Relaxed structures from a DFT study of Co at the Σ7 (321)[-111] symmetric tilt grain boundary in fcc Rh

They can include metastable forms and reference structures, such as a clean host or a free molecule. Learned potentials proposed many of the starting structures, and made any amorphous part.

A bicrystal and its third vector (CoRh143, net moment 3.8 μB), relaxed in r2SCAN:
144
Lattice="8.7772 -4.1051 0.0067 2.1943 8.2103 -0.0001 0.0167 -0.0049 24.843" pbc="T T T"
Rh 4.856 -0.433 0.525
Rh 2.663 3.672 0.525
Rh 9.247 3.673 0.526
Rh 2.852 1.184 0.846
Rh 7.24 5.29 0.847
Rh 9.436 1.186 0.852
Rh 9.314 -1.682 1.383
Rh 7.12 2.425 1.376
Rh 4.925 6.531 1.378
Rh 0.513 -0.155 1.907
Rh 7.095 -0.156 1.909
Rh 4.902 3.95 1.902
Rh 7.134 -2.776 2.427
Rh 4.94 1.329 2.428
Rh 2.747 5.434 2.429
Rh 4.926 -1.331 2.947
Rh 2.732 2.774 2.946
Rh 9.315 2.773 2.947
Rh 2.729 0.139 3.409
Rh 9.311 0.137 3.411
Rh 7.116 4.244 3.407
Rh 0.548 1.612 3.937
Rh 7.131 1.613 3.935
Rh 4.937 5.72 3.94
Rh 7.133 -1.028 4.447
Rh 4.937 3.078 4.441
Rh 2.744 7.18 4.448
Rh 4.939 0.433 4.968
Rh 2.744 4.536 4.968
Rh 9.327 4.538 4.967
Rh 4.939 -2.21 5.467
Rh 2.745 1.894 5.466
Rh 9.327 1.892 5.473
Rh 7.122 3.364 5.95
Rh 2.737 -0.735 5.96
Rh 9.319 -0.739 5.959
Rh 0.552 0.741 6.487
Rh 7.135 0.74 6.486
Rh 4.939 4.845 6.488
Rh 7.125 -1.895 6.968
Rh 4.929 2.213 6.974
Rh 2.738 6.315 6.967
Rh 4.936 -0.43 7.477
Rh 2.736 3.67 7.479
Rh 9.321 3.667 7.47
Rh 2.736 1.027 7.998
Rh 9.32 1.022 8.009
Rh 7.125 5.131 7.993
Rh 9.323 -1.608 8.512
Rh 7.128 2.49 8.501
Rh 4.931 6.593 8.508
Rh 0.561 -0.145 9.033
Rh 7.134 -0.141 9.036
Rh 4.942 3.967 9.033
Rh 7.141 -2.775 9.482
Rh 4.937 1.346 9.499
Rh 2.747 5.432 9.508
Rh 4.927 -1.33 10.014
Rh 2.731 2.794 10.039
Rh 9.326 2.768 10.007
Rh 2.775 0.145 10.527
Rh 7.168 4.254 10.521
Rh 9.376 0.154 10.563
Rh 0.55 1.671 11.041
Rh 7.14 1.683 11.06
Rh 4.932 5.757 11.061
Rh 7.02 -1.187 11.587
Rh 4.792 2.945 11.614
Rh 2.622 6.986 11.597
Rh 5.02 0.44 11.901
Rh 9.408 4.536 11.896
Co 2.849 4.551 11.889
Rh 1.744 0.429 12.928
Rh 6.164 4.535 12.937
Rh 8.324 0.432 12.952
Rh 1.595 2.956 13.19
Rh 3.75 -1.2 13.255
Rh 8.15 2.908 13.272
Rh 6.073 -2.43 13.8
Rh 3.867 1.653 13.81
Rh 1.694 5.755 13.756
Rh 6.1 0.147 14.316
Rh 3.905 4.249 14.264
Rh 10.486 4.246 14.305
Rh 8.266 -1.338 14.835
Rh 6.057 2.768 14.835
Rh 3.859 6.871 14.825
Rh 1.68 1.327 15.339
Rh 8.273 1.318 15.369
Rh 6.07 5.427 15.357
Rh 3.88 -0.149 15.817
Rh 1.699 3.955 15.796
Rh 8.269 3.955 15.818
Rh 6.068 -1.62 16.345
Rh 3.868 2.483 16.343
Rh 10.452 2.48 16.344
Rh 8.257 -3.088 16.843
Rh 6.062 1.019 16.85
Rh 3.867 5.121 16.838
Rh 1.672 -0.443 17.366
Rh 8.259 -0.445 17.378
Rh 6.059 3.662 17.375
Rh 1.672 2.201 17.869
Rh 8.255 2.2 17.875
Rh 6.062 6.306 17.872
Rh 1.684 4.832 18.349
Rh 3.876 0.731 18.355
Rh 8.266 4.835 18.358
Rh 6.061 -0.75 18.895
Rh 3.864 3.356 18.893
Rh 10.448 3.353 18.895
Rh 8.265 -2.223 19.383
Rh 6.07 1.884 19.379
Rh 3.875 5.991 19.372
Rh 1.681 0.424 19.873
Rh 8.264 0.422 19.883
Rh 6.069 4.529 19.877
Rh 3.875 -1.036 20.4
Rh 1.68 3.067 20.401
Rh 8.263 3.067 20.402
Rh 6.066 -2.503 20.909
Rh 3.872 1.603 20.907
Rh 1.68 5.707 20.904
Rh 6.054 0.129 21.439
Rh 3.859 4.234 21.438
Rh 10.443 4.232 21.435
Rh 8.251 -1.342 21.903
Rh 6.056 2.765 21.897
Rh 3.862 6.869 21.895
Rh 1.682 1.319 22.416
Rh 8.266 1.32 22.423
Rh 6.071 5.426 22.418
Rh 3.838 -0.164 22.94
Rh 1.643 3.94 22.938
Rh 8.226 3.941 22.941
Rh 6.056 -1.69 23.47
Rh 3.861 2.416 23.468
Rh 10.444 2.416 23.472
Rh 8.371 -2.93 24.003
Rh 6.178 1.175 23.997
Rh 3.982 5.281 23.997
Rh 1.599 -0.443 24.318
Rh 8.183 -0.443 24.325
Rh 5.988 3.662 24.319
